Relaxed structures from a DFT study of interstitial H in amorphous In-Ga oxide (In:Ga = 2:1)

They can include metastable forms and reference structures, such as a clean host or a free molecule. Learned potentials proposed many of the starting structures, and made any amorphous part.

A periodic cell (Ga24HIn48O108, charge +1), relaxed in HSE06:
181
Lattice="13.1881 0 0 0 13.1881 0 0 0 13.1881" pbc="T T T"
In 2.486 0.815 0.202
In 8.319 0.994 0.262
O 7.489 7.362 0.332
O 2.818 11.909 0.253
O 11.868 10.576 0.438
In 0.709 11.093 0.441
O 10.525 8.154 0.571
O 10.245 12.965 0.577
O 2.437 6.922 0.748
Ga 4.474 11.176 0.762
O 3.787 3.667 0.939
Ga 8.776 8.519 0.933
O 8.197 10.273 0.949
Ga 0.619 7.044 0.955
In 11.911 0.994 1.055
In 10.025 4.057 1.1
O 11.895 3.089 1.259
O 0.755 0.56 1.37
O 6.391 1.987 1.354
Ga 0.258 4.043 1.374
O 7.549 4.801 1.438
O 0.345 8.751 1.598
Ga 11.688 9.234 1.678
O 9.053 2.389 1.847
O 5.621 8.431 1.831
O 12.89 5.785 1.945
O 7.783 13.019 1.957
O 3.6 0.872 2.076
In 9.429 11.822 2.202
In 6.799 6.636 2.357
In 3.625 7.637 2.352
O 5.226 11.395 2.424
In 5.787 0.276 2.501
Ga 7.11 3.306 2.45
O 4.761 5.985 2.605
O 0.729 11.319 2.598
O 8.286 8.233 2.741
O 3.085 9.582 2.712
O 1.384 3.686 2.752
O 10.056 5.285 2.789
In 6.777 9.954 2.828
In 3.393 2.916 2.915
O 10.865 10.462 2.95
O 11.058 0.262 3.02
In 1.913 13.092 3.14
O 11.53 8.021 3.182
Ga 11.54 6.194 3.315
O 5.429 3.436 3.458
In 1.125 9.316 3.509
In 9.694 1.747 3.718
O 1.959 7.26 3.848
O 8.408 10.755 3.882
In 12.159 11.901 3.989
In 9.791 8.78 4.077
O 7.957 3.091 4.153
In 1.391 5.231 4.159
O 6.982 5.803 4.224
Ga 3.907 10.329 4.172
Ga 5.036 5.243 4.317
O 5.703 0.651 4.512
O 2.559 1.504 4.5
O 3.166 11.95 4.535
O 3.236 4.403 4.604
In 8.909 5.012 4.632
O 10.624 3.342 4.712
O 12.617 5.569 4.694
O 5.572 9.775 4.686
O 0.541 13.002 4.827
O 13.152 10.217 5.009
O 8.874 0.456 5.136
O 9.958 6.803 5.068
In 6.213 2.538 5.283
O 4.635 6.827 5.424
O 2.614 9.567 5.403
In 8.981 11.569 5.745
In 4.085 0.198 5.761
Ga 1.218 1.267 5.849
In 2.778 7.536 5.903
O 11.049 11.859 5.867
O 5.491 4.386 6.06
O 9.812 9.412 6.064
In 1.478 11.302 6.129
Ga 11.355 2.995 6.296
Ga 6.325 9.579 6.346
O 1.611 5.824 6.532
O 12.485 1.525 6.64
In 12.701 6.258 6.614
O 7.212 8.041 6.561
O 4.559 2.016 6.69
In 3.431 3.805 6.66
In 11.788 9.925 6.676
O 7.18 11.171 6.71
Ga 8.849 1.212 6.776
O 8.207 5.39 6.814
In 6.164 6.232 6.76
O 1.587 2.795 6.851
In 9.217 7.459 6.917
O 2.19 13.145 6.908
O 7.266 2.054 7.108
O 12.925 8.227 7.154
O 9.865 2.641 7.307
O 12.164 4.218 7.473
O 4.789 12.484 7.638
O 12.979 11.409 7.689
O 9.465 12.993 7.772
In 11.627 13.053 7.751
O 10.956 6.669 7.933
O 3.021 7.705 7.96
O 2.481 10.521 8.124
In 8.296 3.792 8.152
O 5.489 9.681 8.191
Ga 6.328 11.579 8.341
In 5.603 1.631 8.446
In 0.251 2.701 8.436
O 3.802 4.714 8.494
H 1.675 10.098 8.46
In 2.174 5.93 8.74
Ga 3.73 9.188 8.697
O 11.097 9.523 8.727
O 5.861 6.557 8.832
In 2.956 12.68 8.881
Ga 11.391 5.126 8.989
Ga 12.178 7.949 8.964
O 8.757 8.208 8.954
O 13.168 6.159 9.173
O 12.217 1.287 9.418
O 6.602 3.35 9.391
O 9.552 4.918 9.422
O 7.935 10.942 9.412
O 3.813 1.365 9.525
O 6.56 13.166 9.45
In 6.756 8.226 9.61
Ga 9.589 9.999 9.663
O 1.078 12.671 9.737
O 1.515 3.582 9.801
O 0.253 9.024 9.847
In 8.758 12.96 9.773
O 8.964 1.938 9.857
In 12.901 11.032 9.852
O 10.776 11.866 9.918
Ga 9.288 6.69 9.968
In 5.281 5.045 10.191
O 11.913 4.042 10.409
O 3.383 8.927 10.451
O 3.97 11.728 10.52
O 10.942 7.205 10.589
Ga 2.855 2.464 10.692
In 10.725 2.425 10.934
O 2.126 6.201 10.907
O 7.738 6.622 10.863
Ga 0.088 0.552 10.988
Ga 7.672 2.742 11.008
In 0.447 4.907 11.144
In 1.469 8.114 11.234
O 3.929 3.846 11.329
O 6.438 9.271 11.321
In 5.321 13.154 11.295
O 9.521 9.962 11.521
Ga 3.274 10.411 11.601
O 1.528 1.542 11.651
O 6.643 4.117 11.832
O 12.856 12.035 11.786
O 8.629 12.625 11.822
O 6.746 1.439 11.918
O 11.926 1.302 12.12
O 4.904 6.297 12.089
O 1.549 9.939 12.123
In 7.599 10.809 12.108
O 4.076 1.322 12.222
In 10.744 11.659 12.162
O 9.151 2.833 12.351
Ga 11.115 7.005 12.414
O 12.989 6.96 12.447
In 7.89 5.534 12.612
O 10.026 5.543 12.801
In 5.544 8.107 12.788
In 5.283 2.852 12.949
In 3.201 5.245 12.86
O 5.864 11.885 12.857
O 1.145 4.431 13.006
O 4.166 9.628 13.041

A periodic cell (Ga24HIn48O108, charge -1), relaxed in r2SCAN:
181
Lattice="13.1881 0 0 0 13.1881 0 0 0 13.1881" pbc="T T T"
O 2.883 11.91 0.148
In 2.467 0.819 0.184
In 8.293 0.969 0.234
O 7.514 7.37 0.335
O 11.981 10.688 0.384
O 10.224 12.908 0.511
O 10.564 8.233 0.551
In 0.829 11.098 0.579
O 2.415 6.938 0.734
Ga 4.534 11.18 0.712
Ga 8.802 8.539 0.922
O 8.199 10.284 0.95
O 3.756 3.642 0.952
Ga 0.595 7.024 1.033
In 11.892 0.918 1.056
In 10.013 4.05 1.105
O 0.716 0.27 1.237
O 6.388 1.983 1.333
O 11.877 3.035 1.282
Ga 0.231 4.008 1.409
O 7.59 4.789 1.434
O 0.359 8.758 1.63
Ga 11.733 9.311 1.637
O 5.63 8.443 1.828
O 9.033 2.372 1.855
O 3.582 0.839 2.036
O 7.776 13.001 1.954
O 12.945 5.751 2.081
In 9.458 11.841 2.2
In 6.832 6.642 2.344
In 3.632 7.633 2.347
Ga 7.155 3.279 2.437
O 5.201 11.372 2.425
In 5.784 0.26 2.468
O 4.781 5.972 2.553
O 8.323 8.233 2.734
O 3.057 9.57 2.683
O 0.758 11.255 2.72
O 1.339 3.562 2.78
O 10.079 5.252 2.826
In 6.812 9.967 2.819
In 3.404 2.896 2.926
O 10.931 10.486 2.935
O 11.004 0.208 2.987
In 1.934 13.072 3.136
O 11.564 8.044 3.181
O 5.458 3.447 3.429
Ga 11.498 6.224 3.445
In 1.12 9.284 3.594
In 9.746 1.763 3.726
O 1.952 7.235 3.854
O 8.46 10.749 3.896
In 1.337 5.198 4.114
In 9.823 8.829 4.074
Ga 3.928 10.326 4.113
In 12.176 11.931 4.077
O 7.984 3.093 4.168
O 6.994 5.812 4.221
Ga 5.048 5.259 4.287
O 0.382 0.198 4.512
O 5.725 0.646 4.484
O 2.678 1.498 4.483
O 3.236 4.444 4.537
O 3.147 11.915 4.518
In 8.92 4.995 4.669
O 5.588 9.774 4.652
O 10.72 3.3 4.757
O 12.615 5.578 4.78
O 10.002 6.8 5.042
O 8.865 0.433 5.067
O 0.036 10.288 5.138
In 6.186 2.554 5.261
O 4.665 6.859 5.375
O 2.681 9.504 5.398
In 4.076 0.208 5.714
Ga 1.205 1.269 5.763
In 8.983 11.567 5.808
In 2.795 7.479 5.928
O 5.468 4.415 6.037
O 11.079 11.841 5.95
O 9.838 9.41 6.077
Ga 6.285 9.57 6.343
In 1.599 11.134 6.343
Ga 11.411 2.905 6.375
O 7.233 8.053 6.514
In 3.376 3.852 6.626
O 1.681 5.739 6.562
Ga 8.813 1.221 6.694
O 4.516 2.055 6.657
O 1.532 2.821 6.72
In 12.756 6.164 6.745
O 7.14 11.159 6.713
O 12.467 1.397 6.757
O 8.229 5.39 6.803
In 6.18 6.246 6.751
In 11.819 9.92 6.771
O 2.151 13.122 6.774
In 9.255 7.468 6.923
O 7.246 2.088 7.067
O 12.943 8.183 7.215
O 9.837 2.618 7.279
O 12.194 4.125 7.559
O 4.803 12.568 7.588
O 9.309 12.962 7.681
O 13.004 11.419 7.852
O 10.949 6.6 7.976
O 2.985 7.71 7.988
In 11.521 12.967 7.985
In 8.303 3.775 8.161
O 5.411 9.678 8.154
O 2.469 10.685 8.205
In 5.59 1.671 8.401
In 0.402 2.373 8.45
Ga 6.256 11.567 8.351
O 3.817 4.708 8.495
Ga 3.565 9.284 8.692
O 11.051 9.452 8.715
In 2.169 5.905 8.794
O 5.858 6.598 8.814
O 8.735 8.187 8.923
In 2.988 12.731 8.853
Ga 11.392 5.028 9.036
Ga 12.136 7.905 9.041
O 13.168 6.091 9.19
O 1.145 0.518 9.311
O 6.554 0.017 9.393
O 6.562 3.403 9.369
O 7.813 10.872 9.446
O 11.924 1.37 9.497
O 9.528 4.889 9.459
O 3.887 1.384 9.568
In 6.729 8.327 9.551
Ga 9.601 10.097 9.636
In 8.657 13.017 9.724
O 8.886 2.008 9.822
O 1.503 3.575 9.777
In 0.489 10.851 9.771
O 10.51 11.928 9.766
Ga 9.261 6.689 9.947
O 0.21 8.832 10.026
In 5.274 5.077 10.182
O 4.213 11.674 10.409
O 3.33 8.949 10.471
H 1.973 11.552 10.531
O 11.808 4.122 10.607
O 10.911 7.206 10.607
Ga 2.822 2.445 10.685
O 7.708 6.621 10.848
Ga 0.042 0.654 10.899
In 10.672 2.415 10.952
Ga 7.632 2.795 10.989
O 2.145 6.129 10.97
In 0.441 4.842 11.169
O 3.917 3.835 11.333
O 6.485 9.261 11.346
O 12.875 12.05 11.339
In 5.354 13.177 11.268
In 1.532 8.042 11.399
O 9.572 10.018 11.506
Ga 3.217 10.503 11.552
O 1.462 1.628 11.733
O 6.615 4.15 11.836
O 8.57 12.691 11.787
O 6.716 1.487 11.895
In 10.857 11.713 12.005
O 11.877 1.22 12.143
O 4.892 6.299 12.103
In 7.629 10.835 12.076
O 4.059 1.304 12.212
O 1.559 9.863 12.286
O 9.115 2.857 12.368
Ga 11.125 7.017 12.419
O 12.979 6.909 12.525
In 7.904 5.544 12.596
In 5.547 8.117 12.778
In 5.257 2.854 12.932
In 3.185 5.231 12.865
O 10.027 5.585 12.861
O 5.926 11.959 12.902
O 4.188 9.661 12.976
O 1.132 4.411 13.06

A periodic cell (Ga24HIn48O108, charge -1), relaxed in HSE06:
181
Lattice="13.1881 0 0 0 13.1881 0 0 0 13.1881" pbc="T T T"
In 2.478 0.773 0.188
In 8.313 0.973 0.225
O 2.889 11.883 0.174
O 7.506 7.349 0.342
O 12.005 10.673 0.384
O 10.543 8.246 0.531
O 10.252 12.902 0.502
In 0.844 11.063 0.615
Ga 4.56 11.172 0.692
O 2.412 6.914 0.768
Ga 8.786 8.527 0.925
O 8.194 10.273 0.94
In 11.911 0.92 1.047
O 3.791 3.684 0.957
Ga 0.595 7.043 1.041
In 10.038 4.04 1.124
O 0.721 0.259 1.243
O 11.899 3.034 1.292
O 6.381 1.989 1.353
Ga 0.24 4.03 1.4
O 7.574 4.793 1.441
Ga 11.719 9.306 1.637
O 0.349 8.758 1.683
O 5.631 8.44 1.816
O 9.044 2.375 1.855
O 7.791 13.007 1.926
O 3.571 0.859 2.037
O 12.93 5.761 2.064
In 9.465 11.845 2.187
In 6.815 6.639 2.347
In 3.632 7.642 2.339
Ga 7.143 3.291 2.446
O 5.24 11.389 2.393
In 5.807 0.266 2.479
O 4.776 6 2.592
O 8.301 8.235 2.735
O 3.08 9.569 2.702
O 0.781 11.261 2.735
O 1.367 3.62 2.767
O 10.085 5.223 2.847
In 6.809 9.963 2.81
In 3.407 2.914 2.92
O 10.93 10.494 2.93
O 11.004 0.209 2.978
O 11.498 8.028 3.149
In 1.943 13.08 3.141
O 5.446 3.456 3.445
Ga 11.496 6.217 3.435
In 1.146 9.306 3.61
In 9.747 1.763 3.721
O 1.964 7.252 3.865
O 8.454 10.757 3.873
In 1.351 5.223 4.123
In 9.803 8.82 4.064
Ga 3.933 10.331 4.134
In 12.176 11.939 4.072
O 7.977 3.095 4.166
O 6.99 5.804 4.212
Ga 5.044 5.266 4.309
O 0.385 0.2 4.508
O 5.719 0.669 4.481
O 2.678 1.506 4.477
O 3.181 11.935 4.503
O 3.229 4.448 4.564
In 8.902 4.999 4.668
O 5.595 9.781 4.655
O 10.718 3.269 4.769
O 12.631 5.615 4.774
O 9.972 6.794 5.046
O 8.87 0.439 5.066
O 0.042 10.301 5.141
In 6.183 2.567 5.267
O 4.672 6.853 5.412
O 2.674 9.521 5.399
In 4.08 0.22 5.713
Ga 1.217 1.267 5.752
In 8.982 11.573 5.778
In 2.81 7.493 5.918
O 11.068 11.831 5.932
O 5.465 4.415 6.051
O 9.831 9.404 6.05
Ga 6.297 9.563 6.345
Ga 11.403 2.896 6.389
In 1.586 11.142 6.351
O 7.221 8.038 6.521
In 3.374 3.847 6.64
O 1.674 5.782 6.559
Ga 8.808 1.221 6.694
O 4.518 2.058 6.667
O 1.536 2.807 6.727
In 12.756 6.17 6.746
O 7.159 11.149 6.703
O 12.459 1.389 6.772
O 8.212 5.374 6.805
In 6.179 6.236 6.775
In 11.8 9.926 6.756
O 2.156 13.117 6.759
In 9.247 7.467 6.917
O 7.24 2.082 7.064
O 12.901 8.191 7.206
O 9.822 2.618 7.281
O 12.191 4.129 7.545
O 4.822 12.583 7.587
O 9.315 12.971 7.683
O 12.98 11.419 7.85
O 10.943 6.596 7.975
O 2.992 7.749 7.966
In 11.51 12.972 7.991
In 8.297 3.771 8.161
O 5.427 9.686 8.162
O 2.492 10.709 8.179
Ga 6.281 11.566 8.335
In 5.597 1.65 8.399
In 0.418 2.337 8.445
O 3.775 4.73 8.496
Ga 3.574 9.313 8.689
O 11.002 9.448 8.682
In 2.172 5.974 8.773
O 5.858 6.569 8.837
O 8.716 8.136 8.905
In 2.996 12.73 8.851
Ga 11.4 5.025 9.021
Ga 12.102 7.913 9.021
O 13.18 6.095 9.156
O 1.156 0.496 9.314
O 6.555 0.006 9.402
O 6.566 3.386 9.372
O 9.537 4.875 9.44
O 7.831 10.887 9.434
O 11.94 1.369 9.502
O 3.908 1.37 9.58
In 6.743 8.281 9.569
Ga 9.608 10.143 9.632
In 8.66 13.025 9.733
O 8.895 1.999 9.841
O 1.498 3.506 9.796
In 0.457 10.869 9.761
O 10.509 11.944 9.76
Ga 9.27 6.667 9.938
O 0.158 8.858 10.016
In 5.257 5.052 10.189
O 4.154 11.699 10.444
O 3.286 8.954 10.451
H 1.936 11.501 10.518
O 11.814 4.135 10.599
O 10.909 7.191 10.608
Ga 2.832 2.414 10.704
Ga 0.043 0.652 10.904
O 2.11 6.148 10.949
O 7.738 6.601 10.87
In 10.685 2.424 10.951
Ga 7.632 2.784 10.998
In 0.469 4.8 11.131
O 3.906 3.83 11.337
O 6.516 9.239 11.343
O 12.842 12.056 11.319
In 5.346 13.182 11.265
In 1.469 8.053 11.37
O 9.58 10.042 11.494
Ga 3.204 10.476 11.564
O 1.486 1.575 11.745
O 6.616 4.144 11.842
O 8.574 12.689 11.79
O 6.716 1.483 11.91
In 10.865 11.697 12.016
O 11.898 1.261 12.148
O 4.866 6.308 12.085
In 7.639 10.833 12.073
O 4.067 1.306 12.231
O 1.57 9.83 12.329
O 9.122 2.848 12.364
Ga 11.122 7.014 12.422
O 12.975 6.96 12.545
In 7.918 5.526 12.61
In 5.559 8.105 12.769
In 5.259 2.854 12.945
In 3.178 5.237 12.861
O 10.034 5.576 12.89
O 5.931 11.939 12.856
O 1.127 4.422 13.039
O 4.215 9.653 12.961

A periodic cell (Ga24HIn48O108, charge -1), relaxed in r2SCAN:
181
Lattice="13.1881 0 0 0 13.1881 0 0 0 13.1881" pbc="T T T"
O 1.121 4.705 0.057
In 2.339 0.807 0.239
In 8.282 1.044 0.244
O 12.053 10.694 0.186
O 7.531 7.433 0.297
O 10.568 8.273 0.545
In 0.899 11.105 0.586
O 10.224 12.979 0.573
O 2.479 7.055 0.711
O 3.785 3.756 0.935
Ga 8.808 8.628 0.869
Ga 4.442 11.172 0.885
Ga 0.645 7.017 0.994
O 8.141 10.35 0.952
In 11.944 0.949 1.056
O 11.907 3.084 1.087
In 10.047 4.117 1.083
O 2.803 11.963 1.06
O 6.441 2.05 1.274
O 7.629 4.851 1.406
Ga 0.219 4.048 1.51
O 0.413 8.823 1.545
Ga 11.773 9.357 1.547
O 0.76 0.845 1.626
O 9.077 2.441 1.827
O 5.637 8.459 1.842
O 3.715 1.014 2.032
O 7.764 13.087 1.964
O 12.908 5.823 2.072
In 9.412 11.908 2.24
In 6.883 6.676 2.347
Ga 7.16 3.345 2.406
In 3.636 7.634 2.405
In 5.76 0.335 2.466
O 5.306 11.4 2.488
O 4.828 6.004 2.564
O 8.353 8.279 2.696
O 0.633 11.297 2.674
O 10.105 5.332 2.791
O 3.064 9.572 2.756
O 10.91 10.52 2.796
In 3.396 2.953 2.902
O 1.324 3.639 2.876
In 6.82 9.972 2.853
O 11.042 0.279 3.015
In 2.042 13.016 3.095
O 11.652 8.124 3.179
O 5.486 3.471 3.405
Ga 11.536 6.293 3.417
In 1.071 9.278 3.562
In 9.714 1.791 3.715
O 1.946 7.243 3.858
O 8.48 10.765 3.891
In 9.87 8.866 4.027
In 12.197 11.939 4.002
O 7.992 3.12 4.133
In 1.356 5.21 4.247
O 7.035 5.839 4.219
Ga 3.918 10.281 4.222
Ga 5.088 5.269 4.286
O 5.759 0.658 4.502
O 2.665 1.489 4.454
O 3.29 4.447 4.542
In 8.964 5.018 4.64
O 3.216 11.917 4.551
O 10.675 3.381 4.705
O 5.596 9.717 4.679
O 12.581 5.592 4.786
O 0.612 13.005 4.764
O 10.009 6.855 5.011
O 8.852 0.443 5.065
O 13.182 10.233 5.085
In 6.224 2.561 5.242
O 4.67 6.853 5.402
O 2.658 9.524 5.469
In 4.104 0.227 5.725
Ga 1.249 1.28 5.727
In 8.951 11.565 5.794
O 11.037 11.873 5.828
In 2.788 7.481 5.929
O 5.523 4.408 6.019
O 9.823 9.435 6.061
Ga 11.409 2.996 6.302
In 1.533 11.258 6.273
Ga 6.264 9.533 6.376
O 12.513 1.493 6.519
O 1.659 5.721 6.491
O 7.233 8.032 6.548
In 3.425 3.843 6.617
Ga 8.816 1.192 6.708
O 4.557 2.059 6.668
O 1.567 2.834 6.708
In 11.796 9.942 6.695
O 7.139 11.126 6.716
O 8.27 5.386 6.809
In 6.191 6.222 6.773
In 12.731 6.173 6.752
O 2.206 0.024 6.858
In 9.247 7.482 6.887
O 7.274 2.082 7.066
O 9.873 2.584 7.232
O 12.829 8.194 7.176
O 12.174 4.152 7.534
O 4.833 12.576 7.601
O 12.932 11.513 7.708
O 9.339 12.916 7.696
In 11.533 13.112 7.662
O 2.876 7.654 7.988
O 10.845 6.633 8.051
In 8.374 3.768 8.16
O 5.367 9.663 8.151
O 2.458 10.729 8.166
Ga 6.254 11.545 8.332
In 5.649 1.64 8.393
In 0.403 2.362 8.404
O 3.895 4.758 8.438
Ga 3.452 9.262 8.592
In 2.13 5.774 8.806
O 5.907 6.594 8.824
O 11.104 9.579 8.795
In 2.952 12.708 8.812
O 8.753 8.268 8.934
O 13.141 6.114 9.046
Ga 12.132 7.892 9.006
Ga 11.484 5.015 9.099
O 11.884 1.364 9.222
O 6.613 3.4 9.351
O 6.536 13.146 9.438
O 1.281 0.654 9.51
O 9.609 4.834 9.516
O 7.767 10.847 9.471
O 3.989 1.316 9.612
O 1.638 3.603 9.572
In 6.721 8.325 9.591
Ga 9.509 9.993 9.707
In 8.643 12.958 9.749
O 8.873 1.932 9.776
In 12.717 10.914 9.761
Ga 9.335 6.684 9.864
O 0.204 8.868 9.953
O 10.489 11.862 9.963
In 5.316 5.062 10.151
O 3.374 8.771 10.387
O 3.946 11.724 10.497
O 11.942 3.963 10.584
O 10.941 7.24 10.596
Ga 2.901 2.423 10.658
In 10.731 2.249 10.826
O 7.787 6.695 10.808
Ga 7.658 2.773 10.977
O 2.058 5.993 10.981
Ga 0.346 0.614 11.115
In 5.23 0.039 11.246
O 3.955 3.852 11.3
In 0.637 4.279 11.319
In 1.437 7.939 11.253
O 6.22 9.342 11.321
Ga 3.593 10.23 11.443
H 1.142 10.496 11.435
O 9.387 9.942 11.588
O 1.346 2.179 11.791
O 6.671 4.16 11.823
O 6.629 1.506 11.855
O 8.503 12.674 11.853
O 11.881 0.865 11.982
O 4.934 6.328 12.073
O 1.695 9.982 12.062
In 7.471 10.855 12.109
In 10.653 11.719 12.109
O 3.884 1.327 12.208
O 9.182 2.755 12.281
O 1.133 12.631 12.28
Ga 11.156 7.062 12.406
O 12.993 7.151 12.538
In 7.923 5.602 12.552
O 10.05 5.618 12.815
In 5.217 2.864 12.917
In 3.224 5.323 12.858
In 5.547 8.108 12.861
O 5.712 11.937 12.864
O 4.104 9.647 13.097

A periodic cell (Ga24HIn48O108, charge -1), relaxed in HSE06:
181
Lattice="13.1881 0 0 0 13.1881 0 0 0 13.1881" pbc="T T T"
O 1.133 4.676 0.029
In 2.364 0.795 0.246
In 8.302 1.047 0.236
O 12.063 10.691 0.209
O 7.525 7.411 0.29
O 10.553 8.29 0.536
O 10.26 12.959 0.549
In 0.891 11.135 0.609
O 2.478 7.029 0.749
O 3.825 3.787 0.934
Ga 8.791 8.613 0.872
O 8.14 10.336 0.948
Ga 4.46 11.18 0.867
In 11.952 0.958 1.048
Ga 0.648 7.053 1.015
O 11.925 3.087 1.114
In 10.069 4.116 1.113
O 2.818 11.96 1.061
O 6.447 2.055 1.286
O 7.628 4.851 1.399
Ga 0.237 4.065 1.5
O 0.768 0.829 1.615
O 0.402 8.827 1.609
Ga 11.763 9.359 1.562
O 9.102 2.438 1.818
O 5.636 8.457 1.82
O 7.79 13.097 1.949
O 3.719 1.027 2.038
O 12.907 5.83 2.05
In 9.424 11.902 2.214
In 6.873 6.665 2.335
Ga 7.151 3.36 2.409
In 3.64 7.641 2.406
In 5.784 0.343 2.47
O 5.344 11.417 2.454
O 4.83 6.03 2.603
O 8.328 8.274 2.695
O 0.651 11.309 2.689
O 10.111 5.313 2.815
O 3.091 9.57 2.781
In 6.815 9.969 2.844
O 10.911 10.528 2.808
In 3.412 2.966 2.897
O 1.362 3.685 2.856
O 11.042 0.275 3.002
In 2.047 13.031 3.104
O 11.583 8.105 3.156
O 5.482 3.479 3.415
Ga 11.543 6.283 3.405
In 1.109 9.311 3.582
In 9.71 1.783 3.705
O 1.965 7.259 3.875
O 8.474 10.766 3.868
In 9.843 8.85 4.024
In 12.197 11.946 4.003
O 7.988 3.117 4.122
In 1.382 5.232 4.243
O 7.042 5.824 4.198
Ga 3.922 10.287 4.25
Ga 5.098 5.275 4.308
O 5.747 0.681 4.494
O 2.658 1.493 4.454
O 3.238 11.931 4.542
O 3.294 4.444 4.561
In 8.955 5.015 4.648
O 10.663 3.352 4.709
O 5.601 9.723 4.685
O 12.607 5.611 4.765
O 0.61 13.008 4.761
O 9.98 6.845 5.032
O 8.851 0.447 5.061
O 0.001 10.236 5.095
In 6.226 2.569 5.243
O 4.682 6.844 5.444
O 2.653 9.532 5.476
In 4.106 0.234 5.724
Ga 1.252 1.274 5.729
In 8.945 11.57 5.765
O 11.025 11.869 5.816
In 2.808 7.486 5.935
O 5.528 4.404 6.027
O 9.811 9.436 6.038
Ga 11.398 2.973 6.303
In 1.517 11.262 6.292
Ga 6.269 9.524 6.386
O 12.512 1.484 6.525
O 1.661 5.741 6.482
In 3.426 3.829 6.622
O 7.217 8.013 6.562
Ga 8.806 1.187 6.706
O 4.561 2.058 6.673
O 1.572 2.817 6.726
In 12.745 6.154 6.737
In 11.773 9.953 6.687
O 7.151 11.113 6.712
O 8.25 5.373 6.825
In 6.187 6.205 6.811
O 2.21 0.014 6.853
In 9.229 7.498 6.883
O 7.265 2.076 7.062
O 12.715 8.16 7.142
O 9.855 2.58 7.223
O 12.141 4.178 7.488
O 4.841 12.58 7.596
O 12.91 11.509 7.699
O 9.338 12.919 7.688
In 11.52 13.107 7.669
O 2.865 7.667 7.986
O 10.75 6.648 8.134
O 5.367 9.665 8.15
In 8.38 3.76 8.167
O 2.473 10.74 8.155
Ga 6.263 11.541 8.325
In 5.651 1.633 8.392
In 0.422 2.319 8.412
O 3.874 4.766 8.429
Ga 3.457 9.27 8.594
In 2.12 5.782 8.796
O 11.089 9.6 8.788
In 2.961 12.707 8.809
O 5.897 6.58 8.853
O 8.741 8.297 8.937
O 13.121 6.107 8.985
Ga 12.092 7.895 8.991
Ga 11.49 4.986 9.083
O 11.873 1.381 9.191
O 6.616 3.39 9.35
O 6.52 13.152 9.442
O 1.269 0.622 9.507
O 9.631 4.784 9.522
O 7.763 10.881 9.467
O 3.989 1.316 9.609
O 1.638 3.58 9.567
In 6.753 8.274 9.629
Ga 9.496 10.021 9.698
O 8.873 1.919 9.781
Ga 9.393 6.675 9.809
In 12.72 10.914 9.765
In 8.628 12.962 9.757
O 0.201 8.848 9.895
O 10.455 11.887 9.962
In 5.313 5.043 10.156
O 3.328 8.804 10.388
O 3.904 11.749 10.526
O 11.965 3.948 10.569
O 10.955 7.245 10.622
Ga 2.921 2.42 10.664
In 10.736 2.248 10.809
O 7.856 6.661 10.781
Ga 7.662 2.768 10.98
O 2.019 5.997 10.959
Ga 0.367 0.593 11.129
In 5.232 0.042 11.248
In 1.394 7.935 11.219
O 3.957 3.858 11.3
In 0.651 4.236 11.308
O 6.29 9.306 11.337
Ga 3.507 10.256 11.454
H 1.068 10.469 11.482
O 9.393 9.969 11.577
O 1.38 2.158 11.783
O 6.683 4.171 11.819
O 6.622 1.518 11.861
O 8.49 12.683 11.862
O 11.914 0.917 11.978
O 4.9 6.349 12.059
O 1.643 9.96 12.09
In 7.485 10.861 12.112
In 10.675 11.694 12.092
O 3.903 1.334 12.22
O 9.187 2.736 12.266
O 1.152 12.631 12.306
Ga 11.16 7.068 12.422
In 7.96 5.598 12.538
O 12.998 7.19 12.565
O 5.72 11.928 12.834
In 5.232 2.871 12.922
In 3.216 5.327 12.853
O 10.071 5.611 12.852
In 5.538 8.111 12.851
O 4.11 9.664 13.07
